Relaxed structures from a DFT study of Rh substituting for Al at the asymmetric 52.2° grain boundary (3 -4 0)/(2 -11 10) (Σ75) in CsCl-type RhAl

They can include metastable forms and reference structures, such as a clean host or a free molecule. Learned potentials proposed many of the starting structures, and made any amorphous part.

A form of the boundary (Al153Rh169), relaxed in r2SCAN:
322
Lattice="8.9356 0 -0.0091 -2.9785 14.8927 0.0116 -1.5485 2.9862 32.7193" pbc="T T T"
Rh 0 0 0
Rh 2.944 0.025 -0.005
Al -1.468 12.801 0.315
Al 1.514 12.798 0.315
Al 4.488 12.797 0.312
Rh 0.029 10.723 0.575
Rh 3.005 10.717 0.566
Rh 5.985 10.725 0.561
Al -1.472 8.632 0.864
Al 1.506 8.63 0.859
Al 4.486 8.633 0.863
Rh -0.006 6.549 1.209
Rh 2.963 6.549 1.205
Rh 5.949 6.559 1.195
Al 4.445 4.476 1.546
Al 7.418 4.477 1.54
Al 1.453 4.476 1.554
Rh -0.033 2.371 1.772
Rh 2.945 2.374 1.765
Rh 5.925 2.37 1.762
Al 1.492 0.278 2.072
Al 4.459 0.28 2.052
Al 7.419 0.276 2.064
Rh 0.024 13.111 2.375
Rh 3.002 13.091 2.389
Rh 5.975 13.092 2.383
Al -1.446 11.025 2.676
Al 1.543 11.021 2.68
Al 4.503 11.014 2.665
Rh 0.045 8.929 2.909
Rh 3.008 8.916 2.914
Rh 5.988 8.94 2.899
Al 4.44 6.821 3.331
Al 7.468 6.828 3.347
Al 1.467 6.817 3.383
Rh 2.936 4.739 3.589
Rh -0.05 4.761 3.628
Rh 5.924 4.778 3.574
Al 1.412 2.701 3.859
Al 4.406 2.689 3.864
Al 7.371 2.71 3.855
Rh -0.046 0.537 4.062
Rh 2.993 0.564 4.108
Rh 5.896 0.551 4.092
Al 4.515 13.341 4.648
Al -1.447 13.362 4.584
Al 1.553 13.381 4.608
Rh 0.095 11.33 4.689
Rh 3.075 11.303 4.736
Rh 6.019 11.289 4.718
Al 1.582 9.191 4.988
Al 4.534 9.179 4.969
Al -1.362 9.256 4.962
Rh 2.959 7.067 5.349
Rh 5.977 7.174 5.25
Rh -0.003 7.232 5.385
Rh 5.825 2.979 5.793
Al 4.517 5.132 5.842
Al 1.434 0.901 5.935
Rh -0.16 2.845 5.907
Rh 2.853 2.981 5.883
Al 7.319 0.855 6.037
Al 1.168 5.065 5.988
Rh 7.356 5.179 6.19
Al 4.423 0.837 6.379
Rh 0.109 13.499 6.659
Rh 3.058 13.799 6.684
Rh -2.908 13.854 6.695
Al -1.514 11.542 6.846
Rh 6.176 9.284 6.917
Rh 3.126 9.371 6.877
Rh 0.251 9.698 6.966
Al 1.91 11.61 6.993
Rh 4.695 11.492 7.223
Rh 2.837 5.481 7.716
Al 6.743 6.96 7.897
Rh 2.376 0.816 8.021
Al -0.113 1.297 8.061
Rh 6.239 1.838 8.105
Al 3.82 2.894 8.122
Al 7.717 3.916 8.207
Rh 1.229 3.414 8.286
Rh 5.384 4.798 8.316
Rh 0.144 6.114 8.402
Al 1.69 8.073 8.505
Rh 4.287 7.601 8.671
Rh -0.938 8.878 9.082
Al 5.519 9.726 9.149
Al 0.561 10.942 9.211
Rh 3.091 10.394 9.263
Rh -1.884 11.729 9.323
Al 4.609 12.543 9.333
Al -0.282 13.738 9.436
Rh 2.116 13.081 9.454
Rh -2.723 14.481 9.78
Al 3.686 15.094 9.793
Rh 4.25 1.026 10.017
Al 1.731 1.772 10.148
Rh -0.769 2.367 10.223
Al 5.698 3.113 10.225
Rh 3.226 3.856 10.342
Al 0.708 4.538 10.364
Rh 7.177 5.178 10.531
Al 4.684 5.91 10.483
Rh 2.186 6.573 10.615
Al -0.296 7.221 10.716
Al 3.644 8.616 10.929
Rh 6.119 7.941 10.973
Rh 1.155 9.323 11.113
Al -1.345 10.039 11.197
Rh 5.109 10.763 11.379
Al 2.62 11.466 11.39
Rh 0.153 12.123 11.484
Al -2.29 12.811 11.594
Rh 4.168 13.514 11.718
Al 1.687 14.195 11.742
Rh -0.768 14.9 11.939
Al -3.247 15.576 12.006
Rh 6.193 1.4 12.148
Al 3.707 2.115 12.178
Rh 1.209 2.823 12.346
Al 7.652 3.516 12.392
Rh 5.177 4.201 12.511
Al 2.69 4.911 12.558
Rh 0.212 5.585 12.698
Al 6.653 6.27 12.764
Rh 4.15 6.955 12.889
Al 1.69 7.646 12.921
Rh -0.798 8.344 13.097
Al 5.645 9.036 13.165
Rh 3.159 9.735 13.29
Al 0.685 10.423 13.347
Rh -1.792 11.129 13.5
Al 4.65 11.828 13.599
Rh 2.172 12.523 13.68
Al -0.296 13.212 13.771
Rh -2.779 13.905 13.901
Al 3.675 14.609 13.978
Rh 1.204 15.303 14.091
Al -1.274 15.996 14.171
Rh -0.777 1.804 14.296
Al 5.668 2.501 14.368
Rh 3.189 3.198 14.483
Al 0.704 3.898 14.581
Rh 7.157 4.588 14.682
Al 4.667 5.284 14.765
Rh 2.184 5.975 14.875
Al -0.294 6.674 14.961
Rh 6.152 7.361 15.073
Al 3.668 8.057 15.157
Rh 1.191 8.747 15.267
Al -1.286 9.439 15.358
Rh 5.164 10.136 15.468
Al 2.678 10.825 15.557
Rh 0.203 11.525 15.662
Al -2.28 12.218 15.768
Rh 4.166 12.916 15.866
Al 1.686 13.613 15.961
Rh -0.793 14.305 16.062
Al -3.275 15.005 16.16
Rh 3.177 15.701 16.26
Al 3.677 1.502 16.358
Rh 1.198 2.197 16.456
Al 7.65 2.892 16.556
Rh 5.168 3.593 16.654
Al 2.689 4.285 16.755
Rh 0.209 4.982 16.85
Al 6.656 5.68 16.948
Rh 4.172 6.373 17.054
Al 1.697 7.073 17.159
Rh -0.789 7.762 17.248
Al 5.662 8.459 17.358
Rh 3.185 9.151 17.449
Al 0.707 9.841 17.559
Rh -1.777 10.537 17.643
Al 4.669 11.224 17.755
Rh 2.191 11.922 17.841
Al -0.292 12.614 17.951
Rh -2.782 13.31 18.034
Al 3.672 14 18.135
Rh 1.186 14.7 18.233
Al -1.293 15.397 18.348
Rh 5.152 16.094 18.42
Al 5.649 1.901 18.545
Rh 3.171 2.595 18.625
Al 0.701 3.289 18.738
Rh 7.154 3.993 18.815
Al 4.672 4.686 18.945
Rh 2.203 5.375 19.036
Al -0.275 6.07 19.117
Rh 6.167 6.768 19.216
Al 3.69 7.474 19.369
Rh 1.216 8.162 19.426
Al -1.269 8.861 19.551
Rh 5.173 9.554 19.619
Al 2.685 10.251 19.795
Rh 0.225 10.943 19.827
Al -2.278 11.627 19.952
Rh 4.163 12.313 20.018
Al 1.686 12.987 20.158
Rh -0.802 13.697 20.205
Al -3.276 14.382 20.324
Rh 3.166 15.075 20.37
Al 0.669 15.783 20.538
Rh -1.818 16.497 20.568
Al 7.623 2.322 20.71
Rh 5.143 2.997 20.777
Al 2.688 3.703 20.974
Rh 0.207 4.384 20.998
Al 6.666 5.087 21.122
Rh 4.222 5.775 21.232
Al 1.756 6.432 21.326
Rh -0.734 7.134 21.337
Al 5.721 7.859 21.519
Rh 3.22 8.574 21.603
Rh -1.744 9.957 21.743
Al 0.731 9.281 21.787
Al 4.671 10.677 22
Rh 2.189 11.325 22.101
Al -0.309 11.988 22.233
Rh -2.802 12.72 22.185
Al 3.667 13.359 22.352
Rh 1.149 14.042 22.374
Al -1.323 14.784 22.491
Rh 5.144 15.531 22.493
Al 2.644 16.126 22.568
Rh 0.125 16.871 22.699
Al 0.689 2.803 22.923
Rh 7.098 3.417 22.936
Al 4.658 4.159 23.28
Rh 2.259 4.817 23.262
Al -0.234 5.355 23.383
Rh 6.259 6.168 23.393
Al 3.814 6.956 23.505
Rh 1.284 7.503 23.453
Al -1.144 8.171 23.567
Rh 5.313 9.019 23.634
Rh 0.089 10.297 24.045
Al 2.685 9.825 24.211
Rh 4.231 11.784 24.314
Rh -1.009 13.1 24.4
Rh 3.146 14.483 24.43
Al -3.341 13.981 24.509
Al 0.555 15.003 24.594
Rh -1.864 16.059 24.611
Al 4.489 16.601 24.655
Rh 1.999 17.081 24.695
Al -2.368 10.937 24.819
Rh 1.538 12.416 25
Rh -0.32 6.406 25.493
Al 2.466 6.287 25.723
Rh 4.124 8.2 25.75
Rh 1.249 8.527 25.839
Rh -1.8 8.614 25.799
Al 5.889 6.356 25.87
Rh 7.284 4.043 26.021
Rh 1.317 4.098 26.032
Rh 4.266 4.399 26.057
Al -0.048 17.061 26.337
Rh -2.981 12.718 26.526
Al 3.207 12.832 26.728
Al -2.944 17.042 26.679
Rh 1.522 14.917 26.833
Rh 4.535 15.053 26.809
Al 2.942 16.997 26.781
Al -0.141 12.765 26.874
Rh -1.45 14.919 26.923
Rh 4.378 10.666 27.331
Rh 1.416 10.831 27.367
Rh -1.602 10.724 27.466
Al -0.159 8.719 27.747
Al 2.793 8.707 27.728
Al 5.737 8.642 27.754
Rh -1.643 6.608 27.998
Rh 1.3 6.594 27.98
Rh 4.28 6.567 28.027
Al 2.822 4.517 28.108
Al 5.822 4.536 28.132
Al -0.14 4.556 28.068
Rh -1.521 17.347 28.624
Rh 1.382 17.334 28.608
Rh 4.421 17.361 28.654
Al -2.996 15.188 28.861
Al -0.03 15.209 28.852
Al 2.963 15.197 28.857
Rh -1.548 13.12 29.141
Rh 4.425 13.137 29.088
Rh 1.44 13.159 29.127
Al 2.908 11.081 29.333
Al -0.065 11.076 29.385
Al 5.843 11.069 29.36
Rh -1.613 8.957 29.817
Rh 1.367 8.982 29.802
Rh 4.33 8.969 29.807
Al 2.832 6.877 30.036
Al 5.821 6.873 30.04
Al -0.128 6.884 30.051
Rh -1.6 4.806 30.333
Rh 1.373 4.807 30.327
Rh 4.351 4.787 30.341
Al 2.884 17.619 30.644
Al -3.043 17.622 30.652
Al -0.084 17.617 30.664
Rh 4.408 15.527 30.944
Rh -1.55 15.528 30.954
Rh 1.43 15.524 30.951
Al -3.043 13.42 31.176
Al -0.07 13.422 31.17
Al 2.922 13.422 31.162
Rh -1.574 11.339 31.521
Rh 1.412 11.349 31.511
Rh 4.382 11.348 31.507
Al -0.111 9.265 31.853
Al 2.869 9.268 31.857
Al 5.848 9.265 31.852
Rh 1.37 7.181 32.15
Rh 4.346 7.174 32.141
Rh -1.61 7.173 32.155
Al -0.113 5.1 32.404
Al 2.861 5.1 32.401
Al 5.844 5.096 32.401
Rh 1.432 17.873 32.721
